Relaxed structures from a DFT study of TiCl4 adsorbed on Si-terminated C54-TiSi2(111) precovered with 8.8 Si per nm²

They can include metastable forms and reference structures, such as a clean host or a free molecule. Learned potentials proposed many of the starting structures, and made any amorphous part.

A slab (Cl4Si60Ti25), relaxed in rev-vdW-DF2 with the first 30 atoms held:
89
Lattice="11.8869 0 0 -3.2621 11.4608 0 0 0 27.5" pbc="T T F"
Si 0.07 2.651 6
Si 6.014 2.651 6
Si 2.945 6.471 6
Si 8.889 6.471 6
Si -0.123 10.292 6
Si 5.82 10.292 6
Si 3.042 1.896 6.934
Si 8.986 1.896 6.934
Si -0.026 5.716 6.934
Si 5.917 5.716 6.934
Si 2.849 9.536 6.934
Si 8.792 9.536 6.934
Ti 5.072 0.384 7.256
Ti 11.016 0.384 7.256
Ti 2.004 4.204 7.256
Ti 7.947 4.204 7.256
Ti -1.065 8.024 7.256
Ti 4.879 8.024 7.256
Ti -0.968 3.448 8.19
Ti 4.975 3.448 8.19
Ti 1.907 7.269 8.19
Ti 7.85 7.269 8.19
Ti -1.162 11.089 8.19
Ti 4.782 11.089 8.19
Si 1.062 1.936 8.512
Si 7.005 1.936 8.512
Si 3.937 5.757 8.512
Si 9.88 5.757 8.512
Si 0.868 9.577 8.512
Si 6.812 9.577 8.512
Si 4.015 1.185 9.427
Si 9.96 1.184 9.428
Si 0.948 5.003 9.428
Si 6.891 5.004 9.427
Si -2.119 8.823 9.43
Si 3.825 8.824 9.427
Si 2.914 3.442 9.703
Si 8.859 3.441 9.702
Si -0.151 7.26 9.703
Si 5.788 7.261 9.7
Si 2.722 11.082 9.703
Si 8.663 11.081 9.701
Si -0.04 2.655 10.684
Si 5.904 2.656 10.682
Si 2.833 6.473 10.686
Si 8.78 6.471 10.683
Si -0.233 10.294 10.698
Si 5.709 10.294 10.685
Ti 2.025 1.161 10.993
Ti 7.968 1.161 10.994
Ti -1.043 4.982 10.992
Ti 4.897 4.98 10.988
Ti 1.832 8.797 10.986
Ti 7.769 8.794 10.984
Ti 4.937 0.388 11.932
Ti 10.87 0.389 11.931
Ti 1.863 4.204 11.932
Ti 7.806 4.202 11.929
Ti -1.209 8.023 11.934
Ti 4.742 8.026 11.933
Si 3.926 2.746 12.172
Si 9.869 2.748 12.176
Si 0.854 6.564 12.184
Si 6.801 6.556 12.167
Si -2.237 10.385 12.163
Si 3.731 10.381 12.176
Si 0.953 1.885 13.203
Si 6.894 1.892 13.204
Si 3.827 5.705 13.201
Si 9.775 5.713 13.207
Si 0.79 9.534 13.196
Si 6.718 9.541 13.205
Si 8.606 8.056 13.543
Si 2.87 0.428 13.557
Si 8.81 0.426 13.581
Si -0.2 4.244 13.576
Si 5.745 4.245 13.568
Si 2.678 8.057 13.578
Si 4.795 1.966 14.347
Si 10.743 1.962 14.346
Si 7.674 5.784 14.343
Si -1.323 9.587 14.301
Si 4.613 9.603 14.345
Si 1.734 5.784 14.356
Cl -1.225 7.305 16.61
Cl 8.574 10.543 16.761
Cl 0.456 10.65 16.978
Ti -1.407 9.462 17.165
Cl -1.551 9.244 19.357

A slab (Cl4Si60Ti25), relaxed in rev-vdW-DF2 with the first 30 atoms held:
89
Lattice="11.8869 0 0 -3.2621 11.4608 0 0 0 27.5" pbc="T T F"
Si 0.07 2.651 6
Si 6.014 2.651 6
Si 2.945 6.471 6
Si 8.889 6.471 6
Si -0.123 10.292 6
Si 5.82 10.292 6
Si 3.042 1.896 6.934
Si 8.986 1.896 6.934
Si -0.026 5.716 6.934
Si 5.917 5.716 6.934
Si 2.849 9.536 6.934
Si 8.792 9.536 6.934
Ti 5.072 0.384 7.256
Ti 11.016 0.384 7.256
Ti 2.004 4.204 7.256
Ti 7.947 4.204 7.256
Ti -1.065 8.024 7.256
Ti 4.879 8.024 7.256
Ti -0.968 3.448 8.19
Ti 4.975 3.448 8.19
Ti 1.907 7.269 8.19
Ti 7.85 7.269 8.19
Ti -1.162 11.089 8.19
Ti 4.782 11.089 8.19
Si 1.062 1.936 8.512
Si 7.005 1.936 8.512
Si 3.937 5.757 8.512
Si 9.88 5.757 8.512
Si 0.868 9.577 8.512
Si 6.812 9.577 8.512
Si 4.016 1.185 9.428
Si 9.957 1.185 9.428
Si 0.947 5.005 9.424
Si 6.892 5.004 9.427
Si -2.119 8.825 9.427
Si 3.826 8.824 9.432
Si 2.915 3.442 9.697
Si 8.858 3.442 9.701
Si -0.155 7.262 9.701
Si 5.794 7.262 9.705
Si 2.72 11.083 9.702
Si 8.663 11.081 9.705
Si -0.041 2.652 10.681
Si 5.905 2.659 10.679
Si 2.835 6.471 10.683
Si 8.777 6.473 10.686
Si -0.235 10.294 10.687
Si 5.708 10.292 10.706
Ti 2.027 1.161 10.996
Ti 7.969 1.163 10.999
Ti -1.044 4.978 10.987
Ti 4.902 4.989 10.99
Ti 1.829 8.795 10.994
Ti 7.778 8.796 10.989
Ti 4.924 0.395 11.929
Ti 10.872 0.381 11.938
Ti 1.859 4.198 11.92
Ti 7.807 4.202 11.928
Ti -1.204 8.024 11.936
Ti 4.73 8.024 11.935
Si 9.87 2.745 12.172
Si 3.928 2.759 12.161
Si 0.857 6.552 12.163
Si 6.8 6.564 12.188
Si -2.212 10.381 12.183
Si 3.704 10.39 12.169
Si 0.948 1.886 13.2
Si 6.888 1.894 13.206
Si 3.824 5.708 13.212
Si 9.771 5.691 13.197
Si 0.766 9.542 13.205
Si 6.763 9.532 13.218
Si 2.651 8.036 13.548
Si 2.871 0.428 13.592
Si 8.805 0.44 13.576
Si -0.192 4.242 13.574
Si 5.746 4.251 13.572
Si 8.625 8.037 13.586
Si 4.783 1.976 14.325
Si 10.74 1.967 14.348
Si 1.72 5.77 14.34
Si 4.643 9.604 14.296
Si 7.686 5.774 14.361
Si -1.33 9.603 14.352
Cl 4.984 7.209 16.166
Cl 2.47 10.889 16.188
Ti 3.686 9.026 16.734
Cl 1.955 7.826 17.441
Cl 4.927 9.85 18.338

A slab (Cl4Si60Ti25), relaxed in rev-vdW-DF2 with the first 30 atoms held:
89
Lattice="11.8869 0 0 -3.2621 11.4608 0 0 0 27.5" pbc="T T F"
Si 0.07 2.651 6
Si 6.014 2.651 6
Si 2.945 6.471 6
Si 8.889 6.471 6
Si -0.123 10.292 6
Si 5.82 10.292 6
Si 3.042 1.896 6.934
Si 8.986 1.896 6.934
Si -0.026 5.716 6.934
Si 5.917 5.716 6.934
Si 2.849 9.536 6.934
Si 8.792 9.536 6.934
Ti 5.072 0.384 7.256
Ti 11.016 0.384 7.256
Ti 2.004 4.204 7.256
Ti 7.947 4.204 7.256
Ti -1.065 8.024 7.256
Ti 4.879 8.024 7.256
Ti -0.968 3.448 8.19
Ti 4.975 3.448 8.19
Ti 1.907 7.269 8.19
Ti 7.85 7.269 8.19
Ti -1.162 11.089 8.19
Ti 4.782 11.089 8.19
Si 1.062 1.936 8.512
Si 7.005 1.936 8.512
Si 3.937 5.757 8.512
Si 9.88 5.757 8.512
Si 0.868 9.577 8.512
Si 6.812 9.577 8.512
Si 4.015 1.185 9.424
Si 9.961 1.184 9.427
Si 0.95 5.005 9.427
Si 6.894 5.003 9.432
Si -2.124 8.825 9.428
Si 3.823 8.825 9.428
Si 2.914 3.442 9.701
Si 8.862 3.442 9.705
Si -0.155 7.261 9.705
Si 5.789 7.262 9.702
Si 2.721 11.082 9.697
Si 8.665 11.082 9.701
Si -0.041 2.652 10.686
Si 5.904 2.651 10.683
Si 2.834 6.474 10.687
Si 8.776 6.472 10.706
Si -0.234 10.293 10.681
Si 5.711 10.3 10.679
Ti 2.025 1.158 10.987
Ti 7.971 1.169 10.99
Ti -1.04 4.976 10.989
Ti 4.897 4.975 10.994
Ti 1.834 8.802 10.996
Ti 7.776 8.804 10.999
Ti 4.928 0.378 11.92
Ti 10.876 0.382 11.928
Ti 1.864 4.204 11.936
Ti 7.799 4.204 11.935
Ti -1.209 8.022 11.937
Ti 4.731 8.036 11.929
Si 3.925 2.732 12.163
Si 9.869 2.744 12.187
Si 0.856 6.561 12.184
Si 6.773 6.57 12.168
Si -2.211 10.385 12.173
Si 3.735 10.399 12.161
Si 0.954 1.871 13.197
Si 6.893 1.888 13.212
Si 3.834 5.721 13.205
Si 9.831 5.711 13.218
Si 0.754 9.526 13.201
Si 6.695 9.535 13.206
Si 5.721 4.216 13.548
Si 2.877 0.422 13.573
Si 8.815 0.431 13.573
Si -0.193 4.218 13.586
Si 2.678 8.068 13.592
Si 8.611 8.08 13.576
Si 4.789 1.95 14.34
Si 7.711 5.783 14.295
Si -1.341 9.607 14.348
Si 4.59 9.617 14.325
Si 10.755 1.955 14.361
Si 1.739 5.782 14.353
Cl 8.071 3.4 16.171
Cl 5.543 7.071 16.187
Ti 6.763 5.211 16.736
Cl 5.033 4.004 17.434
Cl 7.988 6.035 18.352

A slab (Cl4Si60Ti25), relaxed in rev-vdW-DF2 with the first 30 atoms held:
89
Lattice="11.8869 0 0 -3.2621 11.4608 0 0 0 27.5" pbc="T T F"
Si 0.07 2.651 6
Si 6.014 2.651 6
Si 2.945 6.471 6
Si 8.889 6.471 6
Si -0.123 10.292 6
Si 5.82 10.292 6
Si 3.042 1.896 6.934
Si 8.986 1.896 6.934
Si -0.026 5.716 6.934
Si 5.917 5.716 6.934
Si 2.849 9.536 6.934
Si 8.792 9.536 6.934
Ti 5.072 0.384 7.256
Ti 11.016 0.384 7.256
Ti 2.004 4.204 7.256
Ti 7.947 4.204 7.256
Ti -1.065 8.024 7.256
Ti 4.879 8.024 7.256
Ti -0.968 3.448 8.19
Ti 4.975 3.448 8.19
Ti 1.907 7.269 8.19
Ti 7.85 7.269 8.19
Ti -1.162 11.089 8.19
Ti 4.782 11.089 8.19
Si 1.062 1.936 8.512
Si 7.005 1.936 8.512
Si 3.937 5.757 8.512
Si 9.88 5.757 8.512
Si 0.868 9.577 8.512
Si 6.812 9.577 8.512
Si 4.015 1.185 9.424
Si 9.961 1.184 9.427
Si 0.95 5.005 9.427
Si 6.894 5.003 9.432
Si -2.124 8.825 9.428
Si 3.823 8.825 9.428
Si 2.914 3.442 9.701
Si 8.862 3.442 9.705
Si -0.155 7.26 9.705
Si 5.789 7.262 9.702
Si 2.721 11.082 9.698
Si 8.665 11.082 9.701
Si -0.041 2.652 10.686
Si 5.904 2.65 10.683
Si 2.834 6.474 10.687
Si 8.776 6.472 10.706
Si -0.234 10.293 10.681
Si 5.712 10.3 10.679
Ti 2.025 1.158 10.987
Ti 7.971 1.169 10.991
Ti -1.04 4.976 10.989
Ti 4.897 4.975 10.994
Ti 1.833 8.802 10.996
Ti 7.776 8.804 10.999
Ti 4.928 0.378 11.92
Ti 10.876 0.382 11.928
Ti 1.865 4.204 11.936
Ti 7.798 4.203 11.935
Ti -1.208 8.022 11.937
Ti 4.731 8.036 11.929
Si 3.926 2.731 12.163
Si 9.869 2.744 12.187
Si 0.856 6.561 12.183
Si 6.773 6.57 12.168
Si -2.211 10.386 12.172
Si 3.735 10.399 12.162
Si 0.954 1.871 13.196
Si 6.892 1.888 13.212
Si 3.835 5.722 13.206
Si 9.832 5.712 13.218
Si 0.754 9.527 13.2
Si 6.695 9.535 13.205
Si 5.721 4.216 13.549
Si 2.877 0.423 13.574
Si 8.815 0.431 13.572
Si -0.193 4.217 13.586
Si 2.678 8.068 13.592
Si 8.612 8.08 13.576
Si 4.789 1.95 14.34
Si 7.711 5.783 14.295
Si -1.341 9.608 14.347
Si 4.59 9.616 14.325
Si 10.755 1.954 14.361
Si 1.739 5.782 14.352
Cl 8.059 3.389 16.164
Cl 5.555 7.077 16.195
Ti 6.76 5.206 16.735
Cl 5.023 4.007 17.427
Cl 7.99 6.014 18.355

A slab (Cl4Si60Ti25), relaxed in rev-vdW-DF2 with the first 30 atoms held:
89
Lattice="11.8869 0 0 -3.2621 11.4608 0 0 0 27.5" pbc="T T F"
Si 0.07 2.651 6
Si 6.014 2.651 6
Si 2.945 6.471 6
Si 8.889 6.471 6
Si -0.123 10.292 6
Si 5.82 10.292 6
Si 3.042 1.896 6.934
Si 8.986 1.896 6.934
Si -0.026 5.716 6.934
Si 5.917 5.716 6.934
Si 2.849 9.536 6.934
Si 8.792 9.536 6.934
Ti 5.072 0.384 7.256
Ti 11.016 0.384 7.256
Ti 2.004 4.204 7.256
Ti 7.947 4.204 7.256
Ti -1.065 8.024 7.256
Ti 4.879 8.024 7.256
Ti -0.968 3.448 8.19
Ti 4.975 3.448 8.19
Ti 1.907 7.269 8.19
Ti 7.85 7.269 8.19
Ti -1.162 11.089 8.19
Ti 4.782 11.089 8.19
Si 1.062 1.936 8.512
Si 7.005 1.936 8.512
Si 3.937 5.757 8.512
Si 9.88 5.757 8.512
Si 0.868 9.577 8.512
Si 6.812 9.577 8.512
Si 4.017 1.182 9.428
Si 9.959 1.183 9.427
Si 0.95 5.003 9.43
Si 6.893 5.004 9.427
Si -2.121 8.825 9.428
Si 3.821 8.826 9.427
Si 2.918 3.44 9.703
Si 8.856 3.441 9.7
Si -0.155 7.261 9.701
Si 5.79 7.261 9.703
Si 2.721 11.082 9.703
Si 8.665 11.082 9.702
Si -0.039 2.651 10.683
Si 5.901 2.653 10.686
Si 2.835 6.474 10.698
Si 8.777 6.474 10.685
Si -0.234 10.296 10.684
Si 5.71 10.296 10.682
Ti 2.025 1.162 10.992
Ti 7.966 1.16 10.988
Ti -1.049 4.974 10.984
Ti 4.901 4.977 10.987
Ti 1.831 8.802 10.993
Ti 7.774 8.801 10.994
Ti 4.931 0.384 11.932
Ti 10.874 0.382 11.929
Ti 1.859 4.204 11.934
Ti 7.81 4.206 11.933
Ti -1.211 8.03 11.93
Ti 4.743 8.028 11.931
Si 3.923 2.744 12.184
Si 9.869 2.736 12.166
Si 0.831 6.565 12.163
Si 6.8 6.561 12.176
Si -2.211 10.389 12.175
Si 3.732 10.387 12.172
Si 0.956 1.893 13.207
Si 6.895 1.885 13.201
Si 3.858 5.714 13.197
Si 9.786 5.721 13.205
Si 0.759 9.526 13.203
Si 6.7 9.533 13.204
Si -0.213 4.235 13.543
Si 2.868 0.424 13.576
Si 8.814 0.425 13.568
Si 5.746 4.237 13.578
Si 2.676 8.07 13.557
Si 8.617 8.066 13.582
Si 10.742 1.964 14.343
Si 1.745 5.768 14.301
Si 7.682 5.783 14.345
Si -1.338 9.603 14.345
Si 4.601 9.606 14.347
Si 4.802 1.964 14.356
Cl 1.788 3.511 16.642
Cl -0.278 6.768 16.714
Cl 3.488 6.845 16.995
Ti 1.612 5.676 17.165
Cl 1.423 5.493 19.357
